Relaxed structures: F-43m ZnSe(100) on C2/c CaAl4O7(100)

6 cells of ZnSe(100) on 2 of CaAl4O7(100), with [010] along [001]; the film is strained by +4.7% and −3.6% in the plane and −0.3% along its normal. The learned potential PET-MAD placed the film on the substrate, for up to three pairs of terminations. DFT then relaxed up to 6 Å on each side of the interface, with the rest of the substrate held and the rest of the film rigid, and the same atoms of each slab alone.

The interface (48 Al, 12 Ca, 84 O, 42 Se and 42 Zn atoms), relaxed in r2SCAN+rVV10:
228
Lattice="5.441 0 0 0 17.7238 0 0 0 50.4" pbc="T T F"
O 3.194 8.642 6.759
O 3.194 17.504 6.759
Ca 4.058 6.538 7.173
Ca 4.058 15.4 7.173
O 4.976 2.255 7.645
O 3.003 4.479 7.579
O 4.976 11.117 7.645
O 3.003 13.341 7.579
Al 4.218 0.773 7.831
O 0.117 5.064 7.81
Al 4.218 9.635 7.831
O 0.117 13.926 7.81
Al 1.886 8.493 8.021
Al 1.886 17.355 8.021
Al 4.449 3.763 8.232
Al 4.449 12.625 8.232
Al 1.705 5.212 8.437
O 2.229 6.866 8.448
Al 1.705 14.074 8.437
O 2.229 15.728 8.448
O 0.091 8.486 8.479
O 0.091 17.347 8.479
O 2.783 0.875 8.916
O 2.783 9.737 8.916
O 4.25 3.864 10.071
O 1.527 4.707 10.123
O 4.25 12.726 10.071
O 1.527 13.569 10.123
Al 0.106 8.076 10.367
Al 0.106 16.938 10.367
Al 2.832 0.796 10.653
Al 2.832 9.658 10.653
O 4.891 6.548 10.869
O 4.891 15.41 10.869
Al 2.738 3.845 11.05
Al 5.406 4.893 10.977
Al 2.738 12.707 11.05
Al 5.406 13.755 10.977
O 4.463 0.391 11.087
O 1.686 8.389 11.053
O 4.463 9.252 11.087
O 1.686 17.251 11.053
O 2.262 2.237 11.37
O 2.262 11.099 11.37
Ca 0.402 1.705 12.504
O 0.402 4.14 12.504
O 3.123 4.722 12.504
Ca 3.123 7.157 12.504
Ca 0.402 10.567 12.504
O 0.402 13.002 12.504
O 3.123 13.584 12.504
Ca 3.123 16.019 12.504
O 1.822 0.466 13.916
O 4.542 8.396 13.916
O 1.822 9.328 13.916
O 4.542 17.258 13.916
O 4.116 2.263 13.965
Al 3.604 3.909 13.982
Al 0.884 4.953 13.982
O 1.395 6.599 13.965
O 4.116 11.125 13.965
Al 3.604 12.771 13.982
Al 0.884 13.815 13.982
O 1.395 15.461 13.965
Al 3.436 0.766 14.51
Al 0.715 8.095 14.51
Al 3.436 9.628 14.51
Al 0.715 16.957 14.51
O 2.036 3.926 14.873
O 4.756 4.936 14.873
O 2.036 12.788 14.873
O 4.756 13.798 14.873
O 3.329 0.505 16.279
O 0.608 8.357 16.279
O 3.329 9.367 16.279
O 0.608 17.219 16.279
Al 1.929 3.664 16.641
Al 4.649 5.197 16.641
Al 1.929 12.526 16.641
Al 4.649 14.059 16.641
Al 1.76 0.522 17.17
O 1.249 2.168 17.187
O 3.543 3.965 17.236
O 0.822 4.897 17.236
O 3.97 6.694 17.187
Al 4.481 8.34 17.17
Al 1.76 9.384 17.17
O 1.249 11.03 17.187
O 3.543 12.827 17.236
O 0.822 13.759 17.236
O 3.97 15.556 17.187
Al 4.481 17.202 17.17
O 4.962 0.291 18.648
Ca 4.962 2.726 18.648
Ca 2.242 6.136 18.648
O 2.242 8.571 18.648
O 4.962 9.153 18.648
Ca 4.962 11.588 18.648
Ca 2.242 14.998 18.648
O 2.242 17.433 18.648
O 3.204 2.138 19.973
O 0.481 15.611 19.979
Al 2.7 0.508 20.127
O 0.915 3.953 20.108
Al 5.387 8.323 20.136
Al 2.654 9.438 20.109
O 3.182 11.085 20.106
O 0.934 12.865 20.053
O 3.6 13.802 20.12
O 3.681 4.87 20.154
O 0.483 6.671 20.211
Al 5.434 17.249 20.151
Al 5.26 14.128 20.523
Al 2.548 3.601 20.598
Al 2.517 12.55 20.725
Al 5.285 5.165 20.798
O 3.817 8.451 20.975
O 1.104 9.354 20.976
O 1.182 0.478 21.108
O 3.858 17.248 21.064
O 2.532 3.662 22.348
O 5.264 14.004 22.271
O 2.417 12.862 22.587
O 5.26 4.831 22.697
Al 3.612 8.154 22.716
Al 0.86 9.582 22.75
Al 3.749 16.915 22.821
Al 1.03 0.695 22.922
O 3.085 6.511 22.884
O 0.178 11.124 22.897
Al 3.488 4.887 23.204
Al 0.683 12.676 23.164
O 5.211 8.329 23.29
Al 3.761 13.86 23.254
O 5.409 17.071 23.31
O 3.048 15.412 23.401
O 0.395 2.171 23.491
Al 1.099 3.709 23.455
O 2.334 9.03 23.45
O 2.635 0.3 23.607
Ca 1.204 6.938 24.098
O 2.199 4.697 24.526
O 4.979 13.326 24.492
Ca 0.976 15.486 24.477
Zn 3.342 0.499 25.461
Zn 4.094 12.254 25.881
Zn 2.962 5.492 26.202
Se 5.024 4.494 26.496
Se 5.146 10.312 26.493
Se 2.173 13.511 26.453
Se 4.789 16.636 26.547
Se 1.951 1.949 26.601
Se 2.068 7.595 26.716
Zn 0.851 11.917 27.939
Zn 3.512 15.022 27.933
Zn 0.821 0.309 27.988
Zn 3.559 3.084 27.999
Zn 3.62 9.105 27.951
Zn 0.686 6.078 28.065
Se 4.915 13.505 29.3
Se 2.177 4.621 29.4
Se 4.854 7.594 29.447
Se 2.23 10.544 29.395
Se 2.132 16.455 29.357
Se 4.88 1.681 29.456
Zn 3.5 0.18 30.795
Zn 0.817 3.166 30.809
Zn 3.503 6.102 30.812
Zn 0.83 9.078 30.787
Zn 3.563 12.055 30.777
Zn 0.796 14.966 30.776
Se 2.169 1.684 32.198
Se 4.89 4.638 32.198
Se 2.169 7.592 32.198
Se 4.89 10.546 32.198
Se 2.169 13.5 32.198
Se 4.89 16.454 32.198
Zn 0.809 0.207 33.606
Zn 3.53 3.161 33.606
Zn 0.809 6.115 33.606
Zn 3.53 9.069 33.606
Zn 0.809 12.023 33.606
Zn 3.53 14.977 33.606
Se 4.89 1.684 35.013
Se 2.169 4.638 35.013
Se 4.89 7.592 35.013
Se 2.169 10.546 35.013
Se 4.89 13.5 35.013
Se 2.169 16.454 35.013
Zn 3.53 0.207 36.42
Zn 0.809 3.161 36.42
Zn 3.53 6.115 36.42
Zn 0.809 9.069 36.42
Zn 3.53 12.023 36.42
Zn 0.809 14.977 36.42
Se 2.169 1.684 37.828
Se 4.89 4.638 37.828
Se 2.169 7.592 37.828
Se 4.89 10.546 37.828
Se 2.169 13.5 37.828
Se 4.89 16.454 37.828
Zn 0.809 0.207 39.235
Zn 3.53 3.161 39.235
Zn 0.809 6.115 39.235
Zn 3.53 9.069 39.235
Zn 0.809 12.023 39.235
Zn 3.53 14.977 39.235
Se 4.872 1.683 40.642
Se 2.18 4.633 40.644
Se 4.872 7.591 40.642
Se 2.18 10.541 40.644
Se 4.872 13.499 40.642
Se 2.18 16.449 40.644
Zn 0.8 3.16 42.047
Zn 0.8 9.068 42.047
Zn 0.8 14.976 42.047
Zn 3.524 0.207 42.085
Zn 3.524 6.115 42.085
Zn 3.524 12.023 42.085
Se 1.986 1.532 43.523
Se 5.062 4.79 43.524
Se 1.986 7.44 43.523
Se 5.062 10.698 43.524
Se 1.986 13.348 43.523
Se 5.062 16.606 43.524
Zn 3.529 3.156 43.639
Zn 3.529 9.064 43.639
Zn 3.529 14.972 43.639

The strained slab of F-43m ZnSe(100) alone (42 Se and 42 Zn atoms), relaxed in r2SCAN+rVV10:
84
Lattice="5.441 0 0 0 17.7238 0 0 0 30.72" pbc="T T F"
Zn 3.52 0.212 6.738
Zn 3.52 6.119 6.739
Zn 3.52 12.026 6.739
Se 1.982 1.839 6.855
Se 5.059 4.49 6.854
Se 1.982 7.748 6.855
Se 5.06 10.396 6.854
Se 1.984 13.654 6.857
Se 5.059 16.306 6.854
Zn 0.803 0.207 8.329
Zn 3.525 3.16 8.291
Zn 0.803 6.115 8.329
Zn 3.525 9.067 8.291
Zn 0.803 12.022 8.329
Zn 3.526 14.976 8.292
Se 4.866 1.679 9.736
Se 2.182 4.643 9.736
Se 4.867 7.587 9.737
Se 2.182 10.55 9.735
Se 4.868 13.495 9.736
Se 2.183 16.459 9.735
Zn 3.526 0.205 11.148
Zn 0.806 3.16 11.129
Zn 3.526 6.112 11.148
Zn 0.806 9.067 11.129
Zn 3.526 12.021 11.148
Zn 0.807 14.976 11.129
Se 2.164 1.681 12.541
Se 4.885 4.635 12.541
Se 2.164 7.589 12.541
Se 4.885 10.543 12.541
Se 2.164 13.497 12.541
Se 4.885 16.451 12.541
Zn 0.804 0.204 13.949
Zn 3.524 3.158 13.949
Zn 0.804 6.112 13.949
Zn 3.524 9.066 13.949
Zn 0.804 12.02 13.949
Zn 3.524 14.974 13.949
Se 4.885 1.681 15.356
Se 2.164 4.635 15.356
Se 4.885 7.589 15.356
Se 2.164 10.543 15.356
Se 4.885 13.497 15.356
Se 2.164 16.451 15.356
Zn 3.524 0.204 16.764
Zn 0.804 3.158 16.764
Zn 3.524 6.112 16.764
Zn 0.804 9.066 16.764
Zn 3.524 12.02 16.764
Zn 0.804 14.974 16.764
Se 2.164 1.681 18.171
Se 4.885 4.635 18.171
Se 2.164 7.589 18.171
Se 4.885 10.543 18.171
Se 2.164 13.497 18.171
Se 4.885 16.451 18.171
Zn 0.804 0.204 19.579
Zn 3.524 3.158 19.579
Zn 0.804 6.112 19.579
Zn 3.524 9.066 19.579
Zn 0.804 12.02 19.579
Zn 3.524 14.974 19.579
Se 4.867 1.68 20.985
Se 2.175 4.63 20.987
Se 4.867 7.588 20.985
Se 2.175 10.538 20.987
Se 4.867 13.496 20.985
Se 2.175 16.446 20.987
Zn 3.518 0.204 22.428
Zn 0.795 3.157 22.39
Zn 3.518 6.112 22.428
Zn 0.795 9.065 22.39
Zn 3.518 12.02 22.428
Zn 0.795 14.973 22.39
Se 1.98 1.529 23.866
Se 5.057 4.787 23.867
Se 1.98 7.437 23.866
Se 5.057 10.694 23.867
Se 1.98 13.345 23.866
Se 5.057 16.602 23.867
Zn 3.524 3.153 23.982
Zn 3.524 9.061 23.982
Zn 3.524 14.969 23.982

The interface (48 Al, 12 Ca, 84 O, 42 Se and 42 Zn atoms), relaxed in r2SCAN+rVV10:
228
Lattice="5.441 0 0 0 17.7238 0 0 0 51.84" pbc="T T F"
O 3.194 8.642 6.556
O 3.194 17.504 6.556
Ca 4.058 6.538 6.97
Ca 4.058 15.4 6.97
O 4.976 2.255 7.441
O 3.003 4.479 7.376
O 4.976 11.117 7.441
O 3.003 13.341 7.376
Al 4.218 0.773 7.628
O 0.117 5.064 7.607
Al 4.218 9.635 7.628
O 0.117 13.926 7.607
Al 1.886 8.493 7.818
Al 1.886 17.355 7.818
Al 4.449 3.763 8.029
Al 4.449 12.625 8.029
Al 1.705 5.212 8.233
O 2.229 6.866 8.245
Al 1.705 14.074 8.233
O 2.229 15.728 8.245
O 0.091 8.486 8.275
O 0.091 17.347 8.275
O 2.783 0.875 8.713
O 2.783 9.737 8.713
O 4.25 3.864 9.868
O 1.527 4.707 9.92
O 4.25 12.726 9.868
O 1.527 13.569 9.92
Al 0.106 8.076 10.164
Al 0.106 16.938 10.164
Al 2.832 0.796 10.45
Al 2.832 9.658 10.45
O 4.891 6.548 10.666
O 4.891 15.41 10.666
Al 2.738 3.845 10.847
Al 5.406 4.893 10.774
O 1.686 8.389 10.85
Al 2.738 12.707 10.847
Al 5.406 13.755 10.774
O 1.686 17.251 10.85
O 4.463 0.391 10.884
O 4.463 9.252 10.884
O 2.262 2.237 11.166
O 2.262 11.099 11.166
Ca 0.402 1.705 12.301
O 0.402 4.14 12.301
O 3.123 4.722 12.301
Ca 3.123 7.157 12.301
Ca 0.402 10.567 12.301
O 0.402 13.002 12.301
O 3.123 13.584 12.301
Ca 3.123 16.019 12.301
O 1.822 0.466 13.713
O 4.542 8.396 13.713
O 1.822 9.328 13.713
O 4.542 17.258 13.713
O 4.116 2.263 13.761
Al 3.604 3.909 13.779
Al 0.884 4.953 13.779
O 1.395 6.599 13.761
O 4.116 11.125 13.761
Al 3.604 12.771 13.779
Al 0.884 13.815 13.779
O 1.395 15.461 13.761
Al 3.436 0.766 14.307
Al 0.715 8.095 14.307
Al 3.436 9.628 14.307
Al 0.715 16.957 14.307
O 2.036 3.926 14.67
O 4.756 4.936 14.67
O 2.036 12.788 14.67
O 4.756 13.798 14.67
O 3.329 0.505 16.075
O 0.608 8.357 16.075
O 3.329 9.367 16.075
O 0.608 17.219 16.075
Al 1.929 3.664 16.438
Al 4.649 5.197 16.438
Al 1.929 12.526 16.438
Al 4.649 14.059 16.438
Al 1.76 0.522 16.967
O 1.249 2.168 16.984
O 3.543 3.965 17.033
O 0.822 4.897 17.033
O 3.97 6.694 16.984
Al 4.481 8.34 16.967
Al 1.76 9.384 16.967
O 1.249 11.03 16.984
O 3.543 12.827 17.033
O 0.822 13.759 17.033
O 3.97 15.556 16.984
Al 4.481 17.202 16.967
O 4.962 0.291 18.444
Ca 4.962 2.726 18.444
Ca 2.242 6.136 18.444
O 2.242 8.571 18.444
O 4.962 9.153 18.444
Ca 4.962 11.588 18.444
Ca 2.242 14.998 18.444
O 2.242 17.433 18.444
O 3.23 2.135 19.784
O 0.939 12.869 19.838
Al 2.633 0.528 19.917
O 0.984 3.999 19.911
O 3.752 4.866 19.918
Al 5.432 8.369 19.95
Al 2.685 9.445 19.898
O 3.211 11.086 19.858
O 3.661 13.807 19.861
O 0.519 6.715 20.025
O 0.514 15.593 19.966
Al 5.359 17.22 19.958
Al 2.613 3.618 20.388
Al 2.549 12.572 20.434
Al 5.274 14.079 20.463
Al 5.336 5.196 20.584
O 1.051 0.631 20.767
O 3.853 8.479 20.785
O 1.147 9.414 20.814
O 3.749 17.186 20.797
O 2.629 3.667 22.149
O 2.465 12.901 22.198
O 5.17 13.714 22.236
O 5.343 4.845 22.497
Al 3.703 8.062 22.501
Al 0.929 0.742 22.563
O 3.08 6.423 22.553
Al 0.998 9.576 22.617
Al 3.68 16.897 22.576
O 5.353 17.088 22.908
Al 3.585 4.868 23.039
O 5.319 8.289 23.044
O 0.586 11.131 23.115
Al 0.961 12.765 23.131
Al 3.658 13.749 23.136
O 2.413 0.146 23.201
Al 1.171 3.684 23.17
O 0.393 2.204 23.291
O 2.431 8.884 23.326
O 3.218 15.375 23.349
Ca 1.353 6.911 23.919
Ca 1.274 16.064 24.306
O 2.231 4.53 24.417
O 1.088 13.786 24.588
Se 3.907 11.937 25.001
Se 4.246 6.556 25.446
Se 4.354 0.186 25.56
Zn 0.267 13.018 26.09
Zn 2.915 4.78 26.267
Zn 2.979 11.131 26.933
Zn 5.236 1.515 27.183
Zn 5.224 7.46 27.309
Zn 3.286 16.929 27.337
Se 4.067 3.402 28.082
Se 4.304 14.949 28.123
Se 1.567 6.166 28.162
Se 4.082 9.34 28.225
Se 1.311 12.248 28.187
Se 1.483 0.35 28.445
Zn 0.063 4.806 29.541
Zn 2.759 7.749 29.621
Zn 2.82 13.711 29.551
Zn 0.035 16.473 29.646
Zn 2.834 1.932 29.688
Zn 0.054 10.732 29.659
Se 4.177 0.362 31.03
Se 1.397 3.362 31.023
Se 4.166 6.282 31.001
Se 1.418 9.232 31.016
Se 4.117 12.2 31.027
Se 1.466 15.103 31.046
Zn 0.071 1.848 32.427
Zn 2.792 4.802 32.427
Zn 0.071 7.756 32.427
Zn 2.792 10.71 32.427
Zn 0.071 13.664 32.427
Zn 2.792 16.618 32.427
Se 1.431 0.371 33.834
Se 4.152 3.325 33.834
Se 1.431 6.279 33.834
Se 4.152 9.233 33.834
Se 1.431 12.187 33.834
Se 4.152 15.141 33.834
Zn 2.792 1.848 35.242
Zn 0.071 4.802 35.242
Zn 2.792 7.756 35.242
Zn 0.071 10.71 35.242
Zn 2.792 13.664 35.242
Zn 0.071 16.618 35.242
Se 4.152 0.371 36.649
Se 1.431 3.325 36.649
Se 4.152 6.279 36.649
Se 1.431 9.233 36.649
Se 4.152 12.187 36.649
Se 1.431 15.141 36.649
Zn 0.071 1.848 38.056
Zn 2.792 4.802 38.056
Zn 0.071 7.756 38.056
Zn 2.792 10.71 38.056
Zn 0.071 13.664 38.056
Zn 2.792 16.618 38.056
Se 1.431 0.371 39.464
Se 4.152 3.325 39.464
Se 1.431 6.279 39.464
Se 4.152 9.233 39.464
Se 1.431 12.187 39.464
Se 4.152 15.141 39.464
Zn 2.783 1.825 40.865
Zn 0.074 4.829 40.864
Zn 2.783 7.733 40.865
Zn 0.074 10.736 40.864
Zn 2.783 13.641 40.865
Zn 0.074 16.645 40.864
Se 4.149 0.371 42.326
Se 1.428 3.327 42.253
Se 4.149 6.279 42.326
Se 1.428 9.235 42.253
Se 4.149 12.187 42.326
Se 1.428 15.143 42.253
Zn 5.161 2.209 43.597
Zn 3.138 4.446 43.6
Zn 5.161 8.117 43.597
Zn 3.138 10.354 43.6
Zn 5.161 14.025 43.597
Zn 3.138 16.262 43.6
Se 4.14 3.317 45.322
Se 4.14 9.225 45.322
Se 4.14 15.133 45.322

The strained slab of F-43m ZnSe(100) alone (42 Se and 42 Zn atoms), relaxed in r2SCAN+rVV10:
84
Lattice="5.441 0 0 0 17.7238 0 0 0 33.6" pbc="T T F"
Se 4.167 0.355 6.721
Se 4.166 6.261 6.722
Se 4.163 12.172 6.723
Zn 5.179 1.468 8.448
Zn 3.157 5.143 8.445
Zn 5.179 7.374 8.449
Zn 3.158 11.051 8.447
Zn 3.158 16.961 8.446
Zn 5.177 13.284 8.45
Se 4.165 3.304 9.718
Se 4.167 9.212 9.718
Se 4.165 15.122 9.719
Se 1.447 0.352 9.797
Se 1.449 6.258 9.798
Se 1.447 12.167 9.797
Zn 2.798 1.858 11.181
Zn 0.097 4.748 11.179
Zn 2.798 7.765 11.183
Zn 0.097 10.657 11.18
Zn 2.798 13.674 11.181
Zn 0.097 16.566 11.179
Se 4.168 0.35 12.569
Se 1.446 3.305 12.595
Se 4.169 6.257 12.568
Se 1.446 9.212 12.596
Se 4.168 12.166 12.568
Se 1.446 15.12 12.596
Zn 0.087 1.826 13.984
Zn 2.808 4.78 13.984
Zn 0.087 7.734 13.984
Zn 2.808 10.688 13.984
Zn 0.087 13.642 13.984
Zn 2.808 16.596 13.984
Se 1.447 0.349 15.391
Se 4.168 3.303 15.391
Se 1.447 6.257 15.391
Se 4.168 9.211 15.391
Se 1.447 12.165 15.391
Se 4.168 15.119 15.391
Zn 2.808 1.826 16.798
Zn 0.087 4.78 16.798
Zn 2.808 7.734 16.798
Zn 0.087 10.688 16.798
Zn 2.808 13.642 16.798
Zn 0.087 16.596 16.798
Se 4.168 0.349 18.206
Se 1.447 3.303 18.206
Se 4.168 6.257 18.206
Se 1.447 9.211 18.206
Se 4.168 12.165 18.206
Se 1.447 15.119 18.206
Zn 0.087 1.826 19.613
Zn 2.808 4.78 19.613
Zn 0.087 7.734 19.613
Zn 2.808 10.688 19.613
Zn 0.087 13.642 19.613
Zn 2.808 16.596 19.613
Se 1.447 0.349 21.021
Se 4.168 3.303 21.021
Se 1.447 6.257 21.021
Se 4.168 9.211 21.021
Se 1.447 12.165 21.021
Se 4.168 15.119 21.021
Zn 2.799 1.803 22.422
Zn 0.09 4.807 22.421
Zn 2.799 7.711 22.422
Zn 0.09 10.715 22.421
Zn 2.799 13.619 22.422
Zn 0.09 16.623 22.421
Se 1.444 3.305 23.81
Se 1.444 9.213 23.81
Se 1.444 15.121 23.81
Se 4.165 0.349 23.883
Se 4.165 6.257 23.883
Se 4.165 12.165 23.883
Zn 5.177 2.187 25.154
Zn 3.154 4.424 25.157
Zn 5.177 8.095 25.154
Zn 3.154 10.332 25.157
Zn 5.177 14.003 25.154
Zn 3.154 16.24 25.157
Se 4.156 3.295 26.878
Se 4.156 9.203 26.878
Se 4.156 15.111 26.878
